Relaxed structures: amorphous Hf57Lu37Si6 oxide

A learned potential made each cell by melting and quenching, and DFT then relaxed it at 0 K.

A cell of the glass, with its volume free (Hf21Lu14O67Si2), relaxed in r2SCAN+rVV10:
104
Lattice="11.1548 0 0 0 11.1548 0 0 0 11.1548" pbc="T T T"
O 6.504 3.28 0.186
O 7.118 7.572 0.185
O 2.371 3.138 0.294
O 6.066 10.189 0.258
O 9.797 2.583 0.371
Hf 4.432 3.386 0.356
Hf 3.057 6.723 0.444
Hf 6.895 5.63 0.459
Hf 6.512 1.081 0.613
O 4.468 1.355 0.556
O 4.778 5.441 0.743
Hf 0.72 9.367 0.669
Lu 8.362 9.405 0.746
Si 9.781 4.154 0.863
O 0.127 4.708 0.992
Lu 2.43 0.919 1.2
Hf 4.631 9.323 1.424
O 2.782 9.94 1.368
O 8.076 0.293 1.531
O 10.608 10.416 1.899
Hf 1.556 3.933 2.123
Lu 9.942 1.28 2.236
O 2.431 5.805 2.153
O 9.124 3.998 2.334
O 0.82 8.068 2.251
O 0.863 1.94 2.392
O 4.16 7.545 2.366
O 6.127 2.121 2.494
O 3.776 3.66 2.465
O 6.645 5.258 2.454
O 8.235 8.987 2.811
Hf 4.632 5.52 2.991
O 5.401 10.321 2.97
Hf 7.524 3.406 3.346
O 3.111 0.866 3.351
Lu 10.26 8.878 3.605
O 8.436 1.719 3.685
Hf 2.159 7.584 3.737
Hf 4.521 2.154 3.828
Lu 7.54 10.807 3.753
O 1.251 3.792 4.094
O 5.586 4.015 4.432
O 3.462 5.905 4.558
O 1.038 9.218 4.563
O 9.553 10.641 4.629
Lu 1.398 1.62 4.67
O 0.937 6.463 4.821
Hf 4.739 10.153 4.899
O 3.417 8.658 4.969
O 5.502 0.978 5.079
O 9.573 7.637 5.25
O 7.925 4.005 5.26
O 6.523 9.51 5.333
O 3.179 2.738 5.361
O 10.609 1.947 5.495
O 6.378 6.294 5.511
Hf 2.076 4.827 5.627
Si 6.489 4.715 5.68
Lu 7.67 7.893 6.154
O 3.442 10.916 6.253
Hf 10.064 0.113 6.449
Hf 1.876 9.494 6.363
O 0.983 0.259 6.614
Lu 9.666 3.529 6.609
Hf 10.911 6.885 6.564
O 0.342 4.827 6.747
O 9.026 5.748 6.939
Lu 4.169 1.634 7.014
O 6.027 4.188 7.125
O 1.795 7.477 7.065
O 10.929 9.1 7.057
O 8.494 9.953 7.16
O 8.81 1.454 7.418
O 3.042 4.474 7.369
O 6.045 1.563 7.848
Hf 7.257 0.028 8.259
Lu 4.707 5.427 8.338
O 4.843 7.512 8.361
O 7.768 7.668 8.423
O 2.218 9.849 8.447
O 5.667 10.048 8.421
O 2.868 1.664 8.677
O 8.836 3.774 8.725
O 10.368 7.059 8.697
Hf 1.313 0.434 8.81
O 0.392 2.422 8.804
Hf 9.676 9.042 8.771
O 10.421 11.03 8.777
Hf 8.72 5.867 8.868
Lu 2.761 7.892 8.895
Lu 6.706 3.165 9.057
Lu 2.125 3.65 9.158
Lu 9.67 1.844 9.5
O 6.688 5.432 9.549
O 4.51 3.59 9.551
Hf 6.125 8.542 9.583
O 7.96 9.826 9.716
O 2.934 5.761 9.845
O 7.516 1.275 9.98
O 1.166 0.056 10.823
O 1.696 7.917 10.78
O 10.198 8.933 10.771
O 4.391 8.132 10.853
O 8.882 5.192 11.111

A cell of the glass, with its volume free (Hf20Lu12O62Si2), relaxed in r2SCAN+rVV10:
96
Lattice="10.7158 0 0 0 10.7158 0 0 0 10.7158" pbc="T T T"
O 2.268 10.219 0.287
O 7.012 10.436 0.34
O 4.482 0.876 0.418
O 6.994 5.33 0.353
O 7.834 7.984 0.585
O 10.103 3.098 0.837
O 4.801 8.972 0.783
O 2.034 2.325 1.012
O 10.126 5.755 0.985
O 10.482 9.928 1.046
O 4.997 3.734 1.222
Lu 6.219 1.715 1.566
O 1.224 7.778 1.713
Hf 6.501 8.907 1.84
Lu 0.104 1.451 1.878
O 1.911 4.834 1.894
Hf 3.575 10.246 1.868
O 8.51 1.418 2.081
Hf 6.327 5.16 2.275
Lu 3.227 3.327 2.614
Hf 0.432 5.924 2.611
Hf 0.019 9.052 2.834
O 6.258 7.159 2.884
O 6.404 10.698 2.874
O 4.101 1.27 2.97
O 8.518 9.134 2.982
O 8.141 5.456 3.099
O 1.854 10.128 3.102
O 4.394 9.119 3.406
O 6.602 3.434 3.471
O 4.611 5.122 3.482
O 1.313 2.267 3.674
O 10.487 4.334 3.734
O 10.337 0.137 3.823
Hf 8.298 0.381 3.766
O 10.361 7.367 3.825
Lu 8.169 7.375 4.408
Hf 8.592 4.077 4.513
Lu 4.673 7.206 4.481
Lu 4.967 0.148 4.597
Hf 1.43 0.523 4.809
O 8.614 2.055 4.857
Hf 5.282 3.919 5.103
O 1.792 5.695 5.076
O 3.262 3.384 5.174
Hf 1.097 3.722 5.185
O 6.94 0.045 5.34
O 6.279 8.011 5.658
O 3.183 0.03 5.831
O 8.39 5.757 5.769
O 5.3 2.013 5.942
O 5.069 5.611 6.044
O 3.184 7.854 6.017
O 8.773 8.566 6.048
O 7.202 3.712 6.105
O 1.316 1.987 6.346
O 10.173 4.009 6.291
O 0.727 10.103 6.312
Si 2.149 6.606 6.351
Hf 7.408 1.709 6.672
O 8.838 0.312 6.918
O 1.006 7.487 7.042
Hf 7.211 9.488 6.96
Lu 3.459 1.994 7.064
Hf 2.332 9.381 7.325
Hf 8.636 4.662 7.513
O 2.716 5.709 7.608
Lu 6.091 6.57 7.623
Lu 9.916 8.241 7.736
O 6.322 0.497 7.929
Lu 10.58 0.984 7.876
O 8.702 2.614 8.051
O 5.774 8.563 8.208
O 8.373 6.596 8.347
O 3.312 0.178 8.439
O 6.712 4.576 8.436
O 8.302 9.307 8.7
O 0.77 9.69 8.757
Si 3.046 6.455 9.049
O 2.932 8.114 8.985
O 4.038 2.839 9.107
O 1.23 2.366 9.157
O 9.571 4.571 9.443
O 4.54 5.914 9.389
Lu 5.349 10.143 9.557
O 9.535 0.863 9.9
Hf 5.491 4.067 9.914
O 10.111 7.898 10.024
Hf 2.754 1.408 10.081
Hf 8.801 2.683 10.101
O 1.831 6.225 10.093
O 6.864 2.592 10.423
Hf 8.704 6.342 10.419
Hf 1.291 8.457 10.471
Hf 8.821 9.741 10.507
Lu 0.934 4.204 10.641

A cell of the glass, with its volume free (Hf20Lu14O65Si2), relaxed in r2SCAN+rVV10:
101
Lattice="11.0026 0 0 0 11.0026 0 0 0 11.0026" pbc="T T T"
O 2.923 9.151 0.093
O 9.286 4.067 0.383
Hf 5.033 5.542 0.386
O 4.877 0.968 0.48
O 0.86 3.35 0.454
Hf 7.443 3.245 0.558
Lu 3.245 2.509 0.817
Si 10.792 4.468 0.907
Hf 7.135 8.303 1.05
O 2.059 0.628 1.089
O 3.286 4.74 1.08
O 6.771 5.176 1.359
O 2.031 6.962 1.426
O 8.332 9.906 1.365
Lu 3.894 10.346 1.608
O 5.775 9.5 1.795
Lu 6.812 0.452 2.137
Lu 0.932 8.748 2.119
Si 2.984 5.92 2.223
O 9.99 7.73 2.196
O 4.579 6.423 2.34
O 7.695 2.51 2.386
O 10.902 4.754 2.468
O 10.74 10.492 2.711
O 2.43 2.497 2.892
O 7.401 7.599 2.879
Hf 1.216 0.801 3.003
O 4.869 0.627 3.203
O 2.464 10.086 3.158
Hf 6.422 5.84 3.302
Lu 9.124 9.366 3.529
O 2.496 5.385 3.633
Hf 10.171 6.355 3.651
O 10.878 2.227 3.777
O 8.285 5.092 3.941
O 7.835 0.015 4.019
O 5.567 4.166 4.049
Hf 1.338 3.757 4.086
O 0.664 7.746 4.061
Lu 8.851 2.857 4.216
Hf 3.944 0.028 4.782
O 0.043 5.058 4.894
O 1.754 0.514 5.05
O 3.863 9.05 5.082
O 6.376 6.657 5.232
O 9.298 7.12 5.369
O 7.243 2.103 5.618
Lu 2.097 7.966 5.584
O 9.689 10.02 5.641
Hf 5.49 3.147 5.662
O 4.113 1.735 5.845
O 5.716 10.487 5.811
O 1.647 3.301 5.973
Hf 7.981 5.731 6.045
Hf 5.489 8.347 6.071
Hf 7.737 10.961 6.082
O 9.151 4.048 6.203
Hf 0.281 0.223 6.347
O 3.946 6.909 6.333
O 9.55 1.393 6.53
O 7.519 8.923 6.618
O 1.445 6.399 6.844
O 0.936 9.365 6.892
O 6.782 4.129 7.024
Lu 0.246 4.674 6.975
O 4.274 4.163 7.094
Lu 10.056 8.29 7.086
Lu 2.932 2.378 7.568
Hf 8.4 2.714 7.587
Hf 3.149 5.834 7.756
O 1.107 1.143 7.94
O 8.205 6.379 7.92
O 5.39 8.179 8.036
O 7.38 0.957 8.073
O 5 2.129 8.547
O 1.821 4.176 8.482
O 10.054 3.62 8.626
O 10.608 6.708 8.671
Lu 7.434 8.316 8.735
O 9.248 9.461 8.703
Hf 5.646 3.955 8.76
O 2.847 7.437 9.038
O 4.041 10.576 9.151
O 7.621 3.97 9.42
O 4.571 5.506 9.369
Hf 0.623 2.653 9.568
Hf 5.832 0.613 9.678
Hf 9.184 5.648 9.671
Hf 4.355 8.657 9.708
O 2.537 1.998 9.84
O 6.459 9.699 10.076
Lu 1.848 10.862 10.07
O 10.821 0.981 10.231
Lu 1.091 7.392 10.24
O 8.208 7.166 10.528
Lu 9.482 10.432 10.57
O 7.441 1.319 10.919
O 5.461 3.563 10.872
O 10.908 5.759 10.943
O 5.496 7.453 10.943
O 0.304 9.272 10.855

A cell of the glass, with its volume free (Hf20Lu12O64Si3), relaxed in r2SCAN+rVV10:
99
Lattice="10.8264 0 0 0 10.8264 0 0 0 10.8264" pbc="T T T"
O 0.338 1.864 0.273
O 6.361 4.598 0.524
O 9.599 4.715 0.524
O 7.452 7.773 0.503
O 2.803 1.206 0.828
O 8.651 2.294 0.773
O 2.885 8.864 0.809
O 5.755 1.607 1.104
O 1.725 4.69 1.202
O 0.479 7.144 1.228
Lu 4.148 10.597 1.466
Hf 9.757 0.728 1.616
O 7.812 10.59 1.623
Lu 2.645 6.933 1.748
O 10.658 9.753 1.746
Hf 10.783 5.292 2.026
Lu 1.99 2.662 2.256
O 8.994 6.388 2.412
Lu 5.604 4.656 2.556
Hf 6.83 1.207 2.79
O 0.529 1.16 2.894
O 4.123 3.227 3.071
O 7.077 3.229 3.097
Lu 10.387 8.175 3.109
O 5.486 10.422 3.131
O 10.607 3.856 3.322
O 8.776 1.189 3.385
O 1.72 8.684 3.393
O 3.704 6.542 3.476
O 3.033 0.859 3.572
O 6.579 6.094 3.742
O 0.733 6.326 3.797
Si 8.126 6.418 3.854
Hf 1.288 10.599 4.097
Lu 8.874 3.113 4.299
O 8.513 7.951 4.29
O 1.921 3.46 4.393
O 10.317 9.734 4.66
Hf 3.521 2.445 4.827
O 8.866 5.318 4.843
O 6.26 1.298 4.891
Hf 2.679 7.583 4.897
Hf 5.01 10.384 5.045
O 3.174 9.587 5.136
Hf 0.66 4.863 5.206
O 2.389 5.735 5.879
Hf 8.713 9.313 5.872
O 6.555 9.435 5.852
O 1.113 0.733 5.983
O 4.532 7.439 5.993
O 10.547 3.125 6.063
O 4.71 3.554 6.064
O 3.945 0.917 6.205
O 7.703 3.188 6.172
Si 7.078 1.713 6.282
O 8.292 0.589 6.441
Hf 4.36 5.482 6.409
O 1.554 8.318 6.583
Si 0.783 2.136 6.805
O 10.549 5.964 6.768
O 8.176 7.499 6.848
O 2.255 2.836 6.903
Lu 8.354 5.211 7.076
O 6.216 5.757 7.176
Lu 2.52 10.216 7.192
Hf 6.215 7.897 7.285
O 6.024 1.502 7.49
O 9.967 9.409 7.465
Hf 0.146 7.58 7.809
O 4.449 9.315 7.834
Hf 4.103 2.723 7.956
O 0.267 1.678 8.333
O 3.861 5.035 8.28
Lu 9.079 0.451 8.501
O 7.161 9.445 8.53
Hf 5.574 10.761 8.734
O 3.728 0.885 8.814
O 8.513 2.698 8.969
O 0.203 4.602 9.108
O 5.539 7.337 9.106
O 5.595 3.364 9.2
O 1.713 7.314 9.192
O 7.73 5.539 9.26
O 1.709 10.131 9.303
O 2.711 3.066 9.508
Hf 5.591 5.407 9.62
O 9.895 7.564 9.636
Lu 3.699 8.231 9.739
O 7.137 0.732 9.794
Lu 2.125 5.126 9.759
Hf 1.942 1.27 9.915
Hf 10.046 3.221 10.042
O 9.468 10.3 10.379
Hf 6.925 2.612 10.623
O 5.292 9.834 10.575
Hf 8.696 6.427 10.7
Lu 0.507 8.899 10.724
Hf 7.501 9.638 10.747
O 3.897 6.19 10.823

A cell of the glass, with its volume free (Hf20Lu14O65Si2), relaxed in r2SCAN+rVV10:
101
Lattice="10.9532 0 0 0 10.9532 0 0 0 10.9532" pbc="T T T"
Lu 3.872 5.747 0.363
Lu 5.397 10.382 0.421
O 8.318 3.092 0.592
Hf 9.283 4.921 0.614
O 6.044 5.372 0.645
O 7.35 9.391 0.6
O 5.591 1.529 0.874
O 8.875 7.046 0.917
Hf 6.893 7.418 0.858
O 0.872 9.506 0.925
Lu 9.631 9.59 0.904
Si 1.031 5.785 1.029
O 1.981 4.442 1.13
O 4.837 8.063 1.052
O 9.598 0.767 1.209
O 2.136 6.945 1.204
O 2.189 1.687 1.388
O 10.798 5.561 2.06
Lu 2.147 10.711 2.314
O 4.453 10.51 2.407
O 8.394 4.802 2.507
O 4.201 3.577 2.627
Lu 8.907 2.364 2.736
Lu 6.125 4.885 2.75
Hf 4.906 1.666 2.784
Hf 2.034 3.164 2.843
O 6.855 7.026 2.894
O 9.877 8.954 2.994
Hf 4.524 8.299 3.082
O 6.669 2.754 3.163
O 0.066 2.923 3.188
Lu 9.313 6.774 3.166
O 2.617 8.704 3.263
O 4.316 6.297 3.37
O 2.963 1.511 3.741
O 9.194 0.429 3.872
Si 10.139 10.081 4.139
O 0.816 10.4 4.071
O 2.06 4.524 4.381
O 5.649 8.661 4.726
O 5.372 1.37 4.785
O 8.626 2.875 4.909
O 10.496 5.961 4.881
O 8.607 7.754 4.926
O 5.859 4.938 5.012
Hf 3.641 5.36 5.137
Lu 10.777 3.893 5.153
Hf 2.095 9.136 5.192
O 3.675 10.266 5.226
Hf 6.493 3.002 5.265
Lu 6.814 6.922 5.297
O 2.971 7.271 5.566
Hf 3.363 1.36 5.748
O 9.869 9.782 5.726
O 1.556 2.393 5.868
Lu 8.649 0.781 5.962
O 4.277 3.203 6.228
Hf 9.916 7.278 6.342
Hf 5.304 9.444 6.528
O 0.834 8.358 6.564
O 8.315 5.899 6.757
O 7.182 2.154 6.879
O 1.759 0.02 7.048
O 7.138 10.383 7.008
O 4.553 0.38 7.227
O 3.363 5.484 7.204
O 6.253 7.716 7.236
O 10.392 3.534 7.308
O 10.054 0.931 7.455
O 3.615 8.891 7.554
Hf 0.818 2 7.678
O 0.47 6.265 7.712
Hf 2.335 7.191 7.696
O 9.263 8.248 8.015
Lu 10.747 9.895 7.964
Hf 6.322 1.001 8.242
Hf 3.852 3.767 8.28
Hf 7.193 6.024 8.395
O 2.819 1.775 8.565
O 5.744 4.763 8.574
Hf 3.112 10.636 8.581
O 1.615 3.877 8.656
Hf 10.717 4.804 8.809
O 5.189 2.353 8.952
O 1.529 9.05 9.021
Lu 7.654 9.22 9.01
O 5.646 10.227 9.23
O 8.702 5.159 9.549
O 0.51 1.197 9.623
O 7.634 1.493 9.646
O 3.035 6.918 9.658
O 6.904 7.388 9.805
O 9.421 10.319 9.788
O 3.834 3.906 10.331
Hf 9.522 1.537 10.374
Lu 1.868 2.704 10.533
Lu 6.25 3.191 10.587
O 10.598 3.447 10.56
O 0.243 5.947 10.57
O 3.309 10.198 10.635
Hf 2.212 8.53 10.791

A cell of the glass, with its volume free (Hf21Lu14O67Si2), relaxed in r2SCAN+rVV10:
104
Lattice="11.1079 0 0 0 11.1079 0 0 0 11.1079" pbc="T T T"
O 8.31 9.443 0.024
Hf 7.214 3.529 0.318
Hf 3.773 4.057 0.33
O 5.884 10.306 0.365
O 10.094 7.218 0.525
Lu 10.473 9.336 0.533
O 1.234 10.728 0.83
Hf 10.022 2.052 0.903
O 3.666 8.535 0.867
O 2.497 2.693 1.311
O 6.53 7.393 1.282
O 3.62 0.33 1.422
Hf 5.581 0.958 1.403
Lu 8.489 6.351 1.507
O 8.015 2.063 1.589
O 5.27 2.983 1.614
O 3.889 5.558 1.721
Hf 7.237 9.251 1.654
O 10.107 3.833 1.96
O 7.134 4.701 2.046
O 0.954 5.49 2.062
Hf 2.309 9.573 2.095
Hf 4.77 7.338 2.299
O 0.483 8.776 2.422
O 7.031 0.006 2.521
O 10.199 1.048 2.681
O 8.792 8.524 2.676
Si 10.826 4.873 2.956
Lu 2.906 1.724 3.161
O 5.593 9.058 3.169
O 9.776 6.091 3.304
O 3.028 7.872 3.308
Hf 5.832 4.087 3.39
O 4.906 1.025 3.514
Hf 8.396 1.278 3.507
Lu 2.526 5.638 3.49
O 5.111 6.041 3.846
O 2.317 10.707 3.767
Hf 10.361 8.072 3.928
O 7.129 2.708 4.097
O 3.747 3.568 4.112
O 0.358 4.327 4.387
Hf 5.755 10.618 4.42
O 0.909 7.056 4.536
O 10.573 9.903 4.918
O 7.654 10.934 4.872
O 1.558 1.97 5.044
O 6.48 4.658 5.319
Hf 1.02 11.088 5.294
O 9.183 1.928 5.412
O 2.934 5.672 5.617
Lu 2.597 8.082 5.56
O 4.619 7.862 5.848
Hf 5.028 5.895 5.985
O 9.75 7.402 5.951
Hf 3.06 3.436 6.07
Hf 10.887 2.803 6.164
Hf 7.608 3.272 6.215
Lu 0.265 5.904 6.236
O 4.87 10.422 6.175
O 9.59 4.338 6.549
Lu 9.072 10.771 6.451
O 2.111 10.076 6.575
O 11.032 0.779 6.813
O 6.396 1.947 6.901
O 1.367 4.01 6.948
O 7.924 8.971 7.058
O 3.46 1.806 7.242
O 4.412 4.293 7.248
O 1.381 7.427 7.267
O 6.208 6.58 7.366
Si 9.17 7.946 7.408
Lu 5.827 8.678 7.437
Hf 3.756 11.008 7.777
O 10.294 9.084 7.935
O 10.701 2.83 8.242
O 7.251 4.063 8.176
O 8.771 0.563 8.33
O 8.787 6.746 8.409
Hf 1.217 9.009 8.483
O 3.36 9.051 8.542
Lu 5.38 2.823 8.583
O 5.677 10.517 8.677
Lu 9.307 4.522 8.921
Hf 10.607 1.004 9.06
O 1.225 11.064 9.069
Lu 1.491 3.774 9.162
Lu 6.665 6.087 9.335
O 0.088 5.314 9.441
O 5.732 7.998 9.587
O 3.686 0.114 9.873
O 3.321 2.691 9.909
Lu 7.47 11.066 9.895
O 1.001 8.423 10.333
Hf 4.497 9.35 10.284
O 5.539 4.387 10.359
O 2.541 5.198 10.424
O 8.957 2.898 10.455
O 6.312 1.726 10.601
O 0.565 2.192 10.571
O 8.101 5.274 10.734
O 9.815 0.33 10.828
Hf 2.315 1.071 10.975
Lu 0.834 6.401 11.084
